Relaxed structures from a DFT study of the reaction H2S(g) → SH* + H* (dissociative adsorption) at the two atoms of one dimer (bare As and bare As) on clean GaAs(001)-c(4×4)β

They can include metastable forms and reference structures, such as a clean host or a free molecule. Learned potentials proposed many of the starting structures, and made any amorphous part.

A slab (As38Ga24H14S), relaxed in r2SCAN+rVV10 with the first 28 atoms held:
77
Lattice="11.2954 0 0 0 11.2954 0 0 0 27.5" pbc="T T F"
H 0.589 0.589 6
H 6.237 0.589 6
H 2.235 2.235 6
H 7.882 2.235 6
H 5.058 5.058 6
H 10.706 5.058 6
H 0.589 6.237 6
H 6.237 6.237 6
H 2.235 7.882 6
H 7.882 7.882 6
H 5.058 10.706 6
H 10.706 10.706 6
As 1.412 1.412 6.994
As 7.06 1.412 6.994
As 4.236 4.236 6.994
As 9.883 4.236 6.994
As 1.412 7.06 6.994
As 7.06 7.06 6.994
As 4.236 9.883 6.994
As 9.883 9.883 6.994
Ga 2.824 0 8.406
Ga 8.472 0 8.406
Ga 0 2.824 8.406
Ga 5.648 2.824 8.406
Ga 2.824 5.648 8.406
Ga 8.472 5.648 8.406
Ga 0 8.472 8.406
Ga 5.648 8.472 8.406
As 9.879 1.428 9.821
As 4.219 1.474 9.817
As 1.473 4.219 9.821
As 7.091 4.201 9.813
As 4.203 7.09 9.815
As 9.894 7.108 9.815
As 1.428 9.879 9.818
As 7.11 9.893 9.818
Ga 0.045 0.042 11.249
Ga 5.683 0.062 11.18
Ga 5.614 5.61 11.176
Ga 0.058 5.684 11.184
Ga 8.625 8.62 11.248
Ga 2.895 2.893 11.311
Ga 8.547 2.876 11.253
Ga 2.873 8.548 11.251
As 7.109 7.101 12.395
As 10.013 4.241 12.603
As 4.234 10.02 12.593
As 1.46 1.455 12.658
As 7.103 1.458 12.652
As 1.454 7.104 12.652
As 4.274 4.269 12.8
As 9.986 9.981 12.803
Ga 5.708 8.516 13.732
Ga 8.512 5.712 13.761
Ga 2.862 0.071 14.133
Ga 0.073 2.859 14.122
Ga 8.614 0.256 14.165
Ga 5.604 2.67 14.176
Ga 2.676 5.606 14.165
Ga 0.262 8.618 14.176
As 7.171 4.414 15.304
As 9.803 7.063 15.301
As 4.415 7.174 15.271
As 7.061 9.803 15.268
As 4.2 1.384 15.723
As 10.024 1.548 15.702
As 1.394 4.192 15.707
As 1.559 10.018 15.718
As 6.189 6.213 16.747
As 8.927 3.475 16.791
As 10.761 5.306 16.782
As 8.01 8.034 16.755
As 3.499 8.908 16.789
As 5.328 10.74 16.781
H 8.272 4.598 19.523
H 9.633 5.967 19.499
S 8.312 5.924 19.743

A slab (As38Ga24H14S), relaxed in r2SCAN+rVV10 with the first 28 atoms held:
77
Lattice="11.2954 0 0 0 11.2954 0 0 0 27.5" pbc="T T F"
H 0.589 0.589 6
H 6.237 0.589 6
H 2.235 2.235 6
H 7.882 2.235 6
H 5.058 5.058 6
H 10.706 5.058 6
H 0.589 6.237 6
H 6.237 6.237 6
H 2.235 7.882 6
H 7.882 7.882 6
H 5.058 10.706 6
H 10.706 10.706 6
As 1.412 1.412 6.994
As 7.06 1.412 6.994
As 4.236 4.236 6.994
As 9.883 4.236 6.994
As 1.412 7.06 6.994
As 7.06 7.06 6.994
As 4.236 9.883 6.994
As 9.883 9.883 6.994
Ga 2.824 0 8.406
Ga 8.472 0 8.406
Ga 0 2.824 8.406
Ga 5.648 2.824 8.406
Ga 2.824 5.648 8.406
Ga 8.472 5.648 8.406
Ga 0 8.472 8.406
Ga 5.648 8.472 8.406
As 9.879 1.428 9.821
As 4.219 1.474 9.817
As 1.473 4.219 9.821
As 7.091 4.201 9.813
As 4.202 7.09 9.816
As 9.893 7.109 9.815
As 1.427 9.879 9.818
As 7.11 9.893 9.818
Ga 0.045 0.043 11.249
Ga 5.683 0.063 11.179
Ga 5.614 5.609 11.176
Ga 0.056 5.683 11.182
Ga 8.624 8.62 11.248
Ga 2.895 2.892 11.312
Ga 8.548 2.876 11.255
Ga 2.872 8.548 11.251
As 7.109 7.099 12.395
As 10.013 4.24 12.604
As 4.234 10.022 12.592
As 1.46 1.455 12.66
As 7.103 1.457 12.653
As 1.451 7.104 12.65
As 4.273 4.267 12.8
As 9.985 9.981 12.803
Ga 5.709 8.518 13.729
Ga 8.511 5.709 13.762
Ga 2.861 0.071 14.134
Ga 0.075 2.86 14.126
Ga 8.617 0.258 14.167
Ga 5.605 2.67 14.177
Ga 2.671 5.603 14.161
Ga 0.259 8.617 14.176
As 7.174 4.408 15.306
As 9.805 7.056 15.303
As 4.41 7.174 15.26
As 7.061 9.802 15.27
As 4.201 1.382 15.725
As 10.024 1.551 15.706
As 1.393 4.196 15.709
As 1.557 10.017 15.719
As 6.18 6.212 16.733
As 8.006 8.025 16.75
As 8.929 3.477 16.802
As 10.764 5.311 16.796
As 3.498 8.903 16.785
As 5.327 10.735 16.782
S 8.349 5.617 19.595
H 7.231 4.879 19.663
H 7.727 6.697 20.102
